Relaxed structures: I4/mmm Ba2SnO4(001) on P4/nmm BiOF(001)

4 cells of Ba2SnO4(001) on 5 of BiOF(001), with [100] along [120]; the film is strained by +0.6% and +0.6% in the plane and −0.2% along its normal. The learned potential PET-MAD placed the film on the substrate, for up to three pairs of terminations. DFT then relaxed up to 6 Å on each side of the interface, with the rest of the substrate held and the rest of the film rigid, and the same atoms of each slab alone.

The interface (24 Ba, 30 Bi, 30 F, 78 O and 12 Sn atoms), relaxed in r2SCAN+rVV10:
174
Lattice="3.7289 7.4578 0 -7.4578 3.7289 0 0 0 50.4" pbc="T T F"
F -5.457 3.902 6.936
F -1.728 3.902 6.936
F -5.457 7.631 6.936
F -1.728 7.631 6.936
F 2.001 7.631 6.936
Bi -0.102 1.746 7.76
Bi -3.831 5.475 7.76
Bi -0.102 5.475 7.76
Bi -3.831 9.204 7.76
Bi -0.102 9.204 7.76
O -1.885 1.847 9.068
O -3.744 3.707 9.067
O -0.016 3.707 9.067
O -5.613 5.576 9.068
O -1.885 5.576 9.068
O 1.844 5.576 9.068
O -3.744 7.436 9.067
O -0.016 7.436 9.067
O 3.713 7.435 9.067
O -1.885 9.305 9.068
Bi -5.639 3.669 10.356
Bi -1.91 3.669 10.356
Bi 1.819 3.669 10.356
Bi -1.91 7.398 10.356
Bi 1.819 7.398 10.356
F -3.68 1.938 11.229
F 0.049 1.938 11.229
F -3.68 5.666 11.229
F 0.049 5.666 11.229
F -3.68 9.395 11.229
F -5.593 3.729 13.11
F -1.864 3.729 13.11
F 1.864 3.729 13.11
F -1.864 7.458 13.11
F 1.864 7.458 13.11
Bi -3.729 1.864 13.959
Bi 0 1.864 13.959
Bi -3.729 5.593 13.959
Bi 0 5.593 13.959
Bi -3.729 9.322 13.959
O 0 0 15.257
O -1.864 1.864 15.257
O -3.729 3.729 15.257
O 0 3.729 15.257
O -5.593 5.593 15.257
O -1.864 5.593 15.257
O 1.864 5.593 15.257
O -3.729 7.458 15.257
O 0 7.458 15.257
O -1.864 9.322 15.257
Bi -5.593 3.729 16.554
Bi -1.864 3.729 16.554
Bi 1.864 3.729 16.554
Bi -1.864 7.458 16.554
Bi 1.864 7.458 16.554
F -3.729 1.864 17.404
F 0 1.864 17.404
F -3.729 5.593 17.404
F 0 5.593 17.404
F -3.729 9.322 17.404
F -1.89 3.732 19.322
F -5.582 3.87 19.312
F -5.538 7.288 19.309
F -1.922 7.317 19.296
F 1.906 7.541 19.282
Bi 0.022 1.831 20.137
Bi -3.703 5.598 20.103
Bi -3.728 9.33 20.129
Bi -3.639 1.824 20.188
Bi -0.031 5.62 20.185
O 1.868 5.565 21.382
O -3.718 7.481 21.388
O 0.004 7.454 21.421
O -1.836 9.333 21.394
O -3.699 11.15 21.423
O -1.816 1.849 21.482
O -3.691 3.715 21.485
O -0.009 3.712 21.455
O -5.583 5.578 21.492
O -1.878 5.596 21.49
Bi -5.619 3.69 22.655
Bi -1.834 3.711 22.71
Bi -5.514 7.492 22.677
Bi -1.869 7.47 22.795
Bi 1.89 7.413 22.916
F -0.161 5.736 23.546
F -3.81 9.252 23.519
F -3.389 1.728 23.58
F -3.695 6.145 23.609
F -0.076 1.329 23.657
O 1.951 6.772 25.986
O -1.754 8.517 26.032
O 0.129 3.053 26.065
O -3.607 4.745 26.087
Ba -2.749 2.069 26.203
Ba -6.479 3.974 26.185
Ba -0.775 5.733 26.195
Ba -4.458 7.617 26.163
O -3.623 9.512 28.041
O -0.806 1.119 28.08
O -4.565 2.957 28.132
Sn 0.125 2.997 28.097
Sn -3.62 4.824 28.11
O 1.068 4.864 28.104
O -5.48 5.771 28.082
O -2.703 6.702 28.096
Sn 1.978 6.721 28.068
O 0.113 7.638 28.113
Sn -1.76 8.561 28.083
O -1.743 3.911 28.166
Ba -2.676 2.037 30.038
Ba -6.417 3.907 30.034
Ba -0.82 5.783 30.037
Ba -4.547 7.643 30.032
O 2.002 6.727 30.146
O 0.142 2.974 30.16
O -3.634 4.844 30.169
O -1.784 8.552 30.152
O -2.681 2.042 32.651
O -6.41 3.906 32.651
O -0.817 5.77 32.651
O -4.546 7.635 32.651
Ba 0.116 2.976 32.778
Ba -3.613 4.841 32.778
Ba 1.98 6.705 32.778
Ba -1.749 8.57 32.778
O -0.816 1.111 34.717
Sn -2.68 2.043 34.717
O -4.545 2.976 34.717
Sn -6.409 3.907 34.717
O -1.748 3.907 34.717
O 1.049 4.84 34.717
O -5.477 5.772 34.717
Sn -0.816 5.772 34.717
O -2.68 6.705 34.717
Sn -4.545 7.636 34.717
O 0.116 7.636 34.717
O -3.613 9.501 34.717
Ba 0.116 2.977 36.654
Ba -3.613 4.841 36.654
Ba 1.981 6.706 36.654
Ba -1.748 8.57 36.654
O -2.681 2.043 36.784
O -6.41 3.907 36.784
O -0.816 5.772 36.784
O -4.545 7.636 36.784
O 0.115 2.979 39.264
O -3.613 4.844 39.264
O 1.98 6.708 39.264
O -1.749 8.573 39.264
Ba -2.685 2.045 39.395
Ba -6.413 3.91 39.395
Ba -0.82 5.774 39.395
Ba -4.549 7.639 39.395
O -0.817 1.114 41.326
O -4.546 2.978 41.326
Sn 0.114 2.978 41.328
O -1.751 3.909 41.326
Sn -3.615 4.843 41.328
O 1.047 4.843 41.326
O -5.479 5.774 41.326
O -2.682 6.707 41.326
Sn 1.979 6.707 41.328
O 0.114 7.638 41.326
Sn -1.75 8.572 41.328
O -3.615 9.502 41.326
Ba -2.68 2.048 43.256
Ba -6.409 3.912 43.256
Ba -0.816 5.777 43.256
Ba -4.545 7.641 43.256
O 0.115 2.977 43.362
O -3.614 4.842 43.362
O 1.98 6.706 43.362
O -1.749 8.571 43.362

The strained slab of I4/mmm Ba2SnO4(001) alone (24 Ba, 48 O and 12 Sn atoms), relaxed in r2SCAN+rVV10:
84
Lattice="3.7289 7.4578 0 -7.4578 3.7289 0 0 0 30.72" pbc="T T F"
O 0.122 2.974 6.707
O -3.602 4.816 6.707
O 1.991 6.68 6.707
O -1.742 8.567 6.708
Ba -2.678 2.038 6.829
Ba -6.401 3.894 6.829
Ba -0.808 5.757 6.829
Ba -4.541 7.633 6.829
O -0.809 1.1 8.739
Sn 0.124 2.964 8.741
O -1.74 3.896 8.75
Sn -3.605 4.829 8.741
O -5.47 5.76 8.74
O -2.674 6.693 8.739
Sn 1.988 6.693 8.741
O 0.123 7.624 8.74
Sn -1.741 8.557 8.741
O -3.605 9.49 8.75
O -4.537 2.963 8.751
O 1.056 4.828 8.751
Ba -2.672 2.03 10.683
Ba -6.403 3.897 10.683
Ba -0.81 5.762 10.683
Ba -4.537 7.623 10.683
O 0.125 2.957 10.804
O -3.606 4.834 10.804
O 1.988 6.698 10.804
O -1.739 8.551 10.804
O -2.672 2.028 13.294
O -6.401 3.893 13.294
O -0.808 5.757 13.294
O -4.537 7.622 13.294
Ba 0.125 2.963 13.422
Ba -3.604 4.827 13.422
Ba 1.989 6.692 13.422
Ba -1.739 8.556 13.422
O -0.807 1.098 15.36
Sn -2.671 2.03 15.36
O -4.536 2.962 15.36
Sn -6.4 3.894 15.36
O -1.739 3.894 15.361
O 1.058 4.827 15.36
O -5.468 5.759 15.361
Sn -0.807 5.758 15.36
O -2.671 6.691 15.36
Sn -4.536 7.623 15.36
O 0.125 7.623 15.361
O -3.604 9.488 15.361
Ba 0.125 2.964 17.298
Ba -3.603 4.828 17.298
Ba 1.99 6.692 17.298
Ba -1.739 8.557 17.298
O -2.672 2.03 17.427
O -6.401 3.894 17.427
O -0.807 5.759 17.427
O -4.536 7.623 17.427
O 0.125 2.966 19.908
O -3.604 4.831 19.908
O 1.989 6.695 19.908
O -1.74 8.559 19.908
Ba -2.675 2.032 20.038
Ba -6.404 3.897 20.038
Ba -0.811 5.761 20.038
Ba -4.54 7.626 20.038
O -0.808 1.1 21.97
O -4.537 2.965 21.97
Sn 0.124 2.965 21.972
O -1.741 3.896 21.97
Sn -3.605 4.829 21.972
O 1.056 4.829 21.97
O -5.47 5.76 21.97
O -2.673 6.694 21.97
Sn 1.988 6.694 21.972
O 0.123 7.625 21.97
Sn -1.741 8.558 21.972
O -3.606 9.489 21.97
Ba -2.671 2.035 23.899
Ba -6.4 3.899 23.899
Ba -0.807 5.764 23.899
Ba -4.536 7.628 23.899
O 0.124 2.964 24.006
O -3.605 4.829 24.006
O 1.989 6.693 24.006
O -1.74 8.557 24.006
